Relaxed surfaces of Na2TaW5N8 (P-6m2)

Miller indices refer to the conventional cell with roughly a = 2.9 Å, c = 23.3 Å. A slab's termination, or an adsorbate's site, needn't be the most stable one. Unless it was free, the lattice is the bulk crystal's, which may come from another functional.

A (0001) slab (16 N, 4 Na, 2 Ta and 10 W atoms), relaxed in RPBE with the first 17 atoms held:
32
Lattice="2.9335 0 0 0 5.081 0 0 0 38.3842" pbc="T T F"
Na 0 5.078 6.34
N 1.467 0.845 7.945
N 0 3.389 7.963
W 0 1.702 9.142
W 1.467 4.226 9.169
N 1.467 0.847 10.598
N 0 3.387 10.598
Ta 0 1.694 12.062
Ta 1.467 4.234 12.062
N 1.467 0.847 13.526
N 0 3.387 13.526
W 0 1.694 14.954
W 1.467 4.234 14.954
N 1.467 0.847 16.181
N 0 3.387 16.181
Na 0 0 17.924
Na 1.467 2.541 17.924
N 0 1.693 19.741
N 1.467 4.235 19.738
W 0 3.387 20.948
W 1.467 0.847 20.952
N 0 1.693 22.414
N 1.467 4.234 22.406
W 1.467 0.85 23.812
W 0 3.385 23.802
N 0 1.69 25.202
N 1.467 4.237 25.182
W 1.467 0.838 26.69
W 0 3.396 26.651
N 0 1.699 27.877
N 1.467 4.231 27.851
Na 1.467 2.548 29.513

A (0001) slab with O added as an adsorbate (64 N, 16 Na, 1 O, 8 Ta and 40 W atoms), relaxed in RPBE with the first 68 atoms held:
129
Lattice="5.867 5.081 0 -5.867 5.081 0 0 0 38.3842" pbc="T T F"
Na -1.467 2.544 6.375
Na 1.467 2.544 6.375
Na -1.467 7.625 6.375
Na 1.467 7.625 6.375
N 0 1.698 8.011
N -4.4 4.23 8.031
N -1.467 4.23 8.031
N 1.467 4.23 8.031
N 4.4 4.23 8.031
N -2.934 6.779 8.011
N 0 6.779 8.011
N 2.934 6.779 8.011
W -2.934 3.396 9.231
W 0 3.396 9.231
W 2.934 3.396 9.231
W -4.4 5.918 9.198
W -1.467 5.918 9.198
W 1.467 5.918 9.198
W 4.4 5.918 9.198
W 0 8.477 9.231
N 0 1.694 10.689
N -4.4 4.234 10.689
N -1.467 4.234 10.689
N 1.467 4.234 10.689
N 4.4 4.234 10.689
N -2.934 6.775 10.689
N 0 6.775 10.689
N 2.934 6.775 10.689
W -2.934 3.387 12.08
W 0 3.387 12.08
W 2.934 3.387 12.08
W -4.4 5.928 12.08
W -1.467 5.928 12.08
W 1.467 5.928 12.08
W 4.4 5.928 12.08
W 0 8.468 12.08
N 0 1.694 13.471
N -4.4 4.234 13.471
N -1.467 4.234 13.471
N 1.467 4.234 13.471
N 4.4 4.234 13.471
N -2.934 6.775 13.471
N 0 6.775 13.471
N 2.934 6.775 13.471
W -2.934 3.387 14.935
W 0 3.387 14.935
W 2.934 3.387 14.935
W -4.4 5.928 14.935
W -1.467 5.928 14.935
W 1.467 5.928 14.935
W 4.4 5.928 14.935
W 0 8.468 14.935
N 0 1.694 16.147
N -4.4 4.234 16.147
N -1.467 4.234 16.147
N 1.467 4.234 16.147
N 4.4 4.234 16.147
N -2.934 6.775 16.147
N 0 6.775 16.147
N 2.934 6.775 16.147
Na 0 0 17.96
Na -1.467 2.541 17.96
Na 1.467 2.541 17.96
Na -2.934 5.081 17.96
Na 0 5.081 17.96
Na 2.934 5.081 17.96
Na -1.467 7.622 17.96
Na 1.467 7.622 17.96
N -2.928 3.393 19.711
N -0.006 3.393 19.711
N 2.932 3.39 19.694
N -4.4 5.931 19.696
N -1.467 5.923 19.709
N 1.467 5.931 19.696
N 4.4 5.934 19.696
N 0.002 8.471 19.694
W 0.001 1.698 20.927
W -4.399 4.238 20.926
W 1.466 4.238 20.926
W 4.4 4.238 20.918
W -2.932 6.777 20.925
W -0.002 6.777 20.925
W 2.933 6.779 20.927
W -1.467 4.236 20.956
N 2.936 3.394 22.34
N -4.398 5.931 22.341
N 1.465 5.931 22.341
N 4.4 5.935 22.345
N -0.003 8.475 22.34
N -2.928 3.392 22.365
N -0.006 3.392 22.365
N -1.467 5.922 22.36
Ta 0.008 1.703 23.814
Ta -4.397 4.227 23.81
Ta 1.464 4.227 23.81
Ta 4.4 4.245 23.803
Ta -2.92 6.781 23.801
Ta -0.014 6.781 23.801
Ta 2.925 6.784 23.814
Ta -1.467 4.233 23.941
N -3.008 3.348 25.221
N 0.074 3.348 25.221
N -1.467 6.013 25.204
N 2.938 3.405 25.263
N -4.387 5.92 25.278
N 1.454 5.92 25.278
N 4.4 5.941 25.28
N -0.005 8.486 25.263
W 0.012 1.697 26.712
W -4.394 4.23 26.696
W 1.461 4.23 26.696
W 4.4 4.25 26.695
W -2.928 6.786 26.669
W -0.005 6.786 26.669
W 2.921 6.778 26.712
N 2.938 3.395 27.893
N -4.384 5.927 27.903
N 1.45 5.927 27.903
N 4.4 5.929 27.927
N -1.467 6.086 27.948
N -0.004 8.476 27.893
N -3.052 3.313 27.988
N 0.118 3.313 27.988
W -1.467 4.244 28.423
Na -5.796 5.104 29.546
Na 2.862 5.104 29.546
Na -3.066 6.832 29.725
Na 0.132 6.832 29.725
O -1.467 4.481 30.209

A (0001) slab with O added as an adsorbate (64 N, 16 Na, 1 O, 8 Ta and 40 W atoms), relaxed in RPBE with the first 68 atoms held:
129
Lattice="5.867 5.081 0 -5.867 5.081 0 0 0 38.3842" pbc="T T F"
Na -2.934 5.078 6.34
Na 0 5.078 6.34
Na 2.934 5.078 6.34
Na 0 10.159 6.34
N -4.4 5.926 7.945
N -1.467 5.926 7.945
N 1.467 5.926 7.945
N 4.4 5.926 7.945
N -2.934 3.389 7.963
N 0 3.389 7.963
N 2.934 3.389 7.963
N 0 8.47 7.963
W 0 1.702 9.142
W -2.934 6.783 9.142
W 0 6.783 9.142
W 2.934 6.783 9.142
W -4.4 4.226 9.169
W -1.467 4.226 9.169
W 1.467 4.226 9.169
W 4.4 4.226 9.169
N -2.934 3.387 10.598
N 0 3.387 10.598
N 2.934 3.387 10.598
N -4.4 5.928 10.598
N -1.467 5.928 10.598
N 1.467 5.928 10.598
N 4.4 5.928 10.598
N 0 8.468 10.598
Ta 0 1.694 12.062
Ta -4.4 4.234 12.062
Ta -1.467 4.234 12.062
Ta 1.467 4.234 12.062
Ta 4.4 4.234 12.062
Ta -2.934 6.775 12.062
Ta 0 6.775 12.062
Ta 2.934 6.775 12.062
N -2.934 3.387 13.526
N 0 3.387 13.526
N 2.934 3.387 13.526
N -4.4 5.928 13.526
N -1.467 5.928 13.526
N 1.467 5.928 13.526
N 4.4 5.928 13.526
N 0 8.468 13.526
W 0 1.694 14.954
W -4.4 4.234 14.954
W -1.467 4.234 14.954
W 1.467 4.234 14.954
W 4.4 4.234 14.954
W -2.934 6.775 14.954
W 0 6.775 14.954
W 2.934 6.775 14.954
N -2.934 3.387 16.181
N 0 3.387 16.181
N 2.934 3.387 16.181
N -4.4 5.928 16.181
N -1.467 5.928 16.181
N 1.467 5.928 16.181
N 4.4 5.928 16.181
N 0 8.468 16.181
Na 0 0 17.924
Na -1.467 2.541 17.924
Na 1.467 2.541 17.924
Na -2.934 5.081 17.924
Na 0 5.081 17.924
Na 2.934 5.081 17.924
Na -1.467 7.622 17.924
Na 1.467 7.622 17.924
N 0 1.688 19.742
N -4.4 4.229 19.742
N -1.467 4.229 19.742
N 1.467 4.229 19.739
N 4.4 4.229 19.739
N -2.934 6.768 19.741
N 0 6.769 19.742
N 2.934 6.769 19.741
W -2.934 3.381 20.953
W 0.001 3.383 20.951
W 2.934 3.381 20.95
W -4.4 5.923 20.954
W -1.467 5.923 20.954
W 1.467 5.922 20.952
W 4.4 5.922 20.952
W -0.001 8.464 20.951
N 0.001 1.686 22.409
N -4.401 4.228 22.406
N -1.466 4.228 22.406
N 1.467 4.227 22.403
N 4.4 4.227 22.403
N -2.934 6.767 22.409
N -0.001 6.767 22.409
N 2.934 6.768 22.407
W -2.934 3.38 23.813
W -0.002 3.378 23.81
W 2.934 3.378 23.806
W -4.4 5.92 23.816
W -1.467 5.92 23.816
W 1.466 5.923 23.809
W 4.401 5.923 23.809
W 0.002 8.459 23.81
N 0.003 1.684 25.197
N -4.395 4.223 25.179
N -1.472 4.223 25.179
N 1.462 4.227 25.171
N 4.405 4.227 25.171
N -2.934 6.76 25.19
N -0.003 6.765 25.197
N 2.934 6.774 25.188
W -2.934 3.379 26.718
W -0.008 3.379 26.677
W 2.934 3.385 26.65
W -4.398 5.91 26.697
W -1.469 5.91 26.697
W 1.466 5.918 26.664
W 4.401 5.918 26.664
W 0.008 8.46 26.677
N -4.405 4.218 27.849
N -1.462 4.218 27.849
N 1.464 4.224 27.825
N 4.403 4.224 27.825
N -0.005 1.68 27.885
N 2.934 6.75 27.87
N -2.934 6.778 27.865
N 0.005 6.761 27.885
Na 1.504 2.689 29.693
Na -1.504 7.77 29.693
Na 1.495 5.699 29.78
Na 4.372 5.699 29.78
O 2.934 4.184 30.682

A (0001) slab (64 N, 16 Na, 8 Ta and 40 W atoms), relaxed in RPBE with the first 68 atoms held:
128
Lattice="5.867 5.081 0 -5.867 5.081 0 0 0 38.3842" pbc="T T F"
Na -1.467 2.544 6.375
Na 1.467 2.544 6.375
Na -1.467 7.625 6.375
Na 1.467 7.625 6.375
N 0 1.698 8.011
N -4.4 4.23 8.031
N -1.467 4.23 8.031
N 1.467 4.23 8.031
N 4.4 4.23 8.031
N -2.934 6.779 8.011
N 0 6.779 8.011
N 2.934 6.779 8.011
W -2.934 3.396 9.231
W 0 3.396 9.231
W 2.934 3.396 9.231
W -4.4 5.918 9.198
W -1.467 5.918 9.198
W 1.467 5.918 9.198
W 4.4 5.918 9.198
W 0 8.477 9.231
N 0 1.694 10.689
N -4.4 4.234 10.689
N -1.467 4.234 10.689
N 1.467 4.234 10.689
N 4.4 4.234 10.689
N -2.934 6.775 10.689
N 0 6.775 10.689
N 2.934 6.775 10.689
W -2.934 3.387 12.08
W 0 3.387 12.08
W 2.934 3.387 12.08
W -4.4 5.928 12.08
W -1.467 5.928 12.08
W 1.467 5.928 12.08
W 4.4 5.928 12.08
W 0 8.468 12.08
N 0 1.694 13.471
N -4.4 4.234 13.471
N -1.467 4.234 13.471
N 1.467 4.234 13.471
N 4.4 4.234 13.471
N -2.934 6.775 13.471
N 0 6.775 13.471
N 2.934 6.775 13.471
W -2.934 3.387 14.935
W 0 3.387 14.935
W 2.934 3.387 14.935
W -4.4 5.928 14.935
W -1.467 5.928 14.935
W 1.467 5.928 14.935
W 4.4 5.928 14.935
W 0 8.468 14.935
N 0 1.694 16.147
N -4.4 4.234 16.147
N -1.467 4.234 16.147
N 1.467 4.234 16.147
N 4.4 4.234 16.147
N -2.934 6.775 16.147
N 0 6.775 16.147
N 2.934 6.775 16.147
Na 0 0 17.96
Na -1.467 2.541 17.96
Na 1.467 2.541 17.96
Na -2.934 5.081 17.96
Na 0 5.081 17.96
Na 2.934 5.081 17.96
Na -1.467 7.622 17.96
Na 1.467 7.622 17.96
N -2.927 3.389 19.707
N -0.006 3.389 19.707
N 2.932 3.385 19.69
N -4.401 5.927 19.693
N -1.467 5.919 19.704
N 1.467 5.927 19.693
N 4.4 5.929 19.692
N 0.002 8.466 19.69
W 0 1.693 20.924
W -4.4 4.233 20.922
W 1.466 4.233 20.922
W 4.4 4.233 20.915
W -2.933 6.772 20.921
W 0 6.772 20.921
W 2.933 6.774 20.924
W -1.467 4.232 20.951
N 2.936 3.388 22.336
N -4.398 5.926 22.339
N 1.464 5.926 22.339
N 4.4 5.929 22.342
N -0.002 8.469 22.336
N -2.931 3.385 22.359
N -0.003 3.385 22.359
N -1.467 5.919 22.355
Ta 0.012 1.699 23.811
Ta -4.398 4.22 23.805
Ta 1.465 4.22 23.805
Ta 4.4 4.24 23.799
Ta -2.918 6.777 23.8
Ta -0.015 6.777 23.8
Ta 2.922 6.78 23.811
Ta -1.467 4.229 23.921
N -3.011 3.342 25.205
N 0.077 3.342 25.205
N -1.467 6.008 25.198
N 2.94 3.396 25.261
N -4.382 5.915 25.277
N 1.448 5.915 25.277
N 4.4 5.94 25.279
N -0.006 8.477 25.261
W 0.008 1.697 26.714
W -4.391 4.224 26.702
W 1.457 4.224 26.702
W 4.4 4.244 26.689
W -2.921 6.773 26.684
W -0.013 6.773 26.684
W 2.925 6.778 26.714
N 2.942 3.398 27.885
N -4.388 5.926 27.901
N 1.455 5.926 27.901
N 4.4 5.912 27.921
N -0.009 8.479 27.885
N -3.094 3.293 28.03
N 0.16 3.293 28.03
W -1.467 4.211 28.003
N -1.467 6.098 28.021
Na -5.802 5.127 29.552
Na 2.869 5.127 29.552
Na -3.154 6.939 29.701
Na 0.22 6.939 29.701
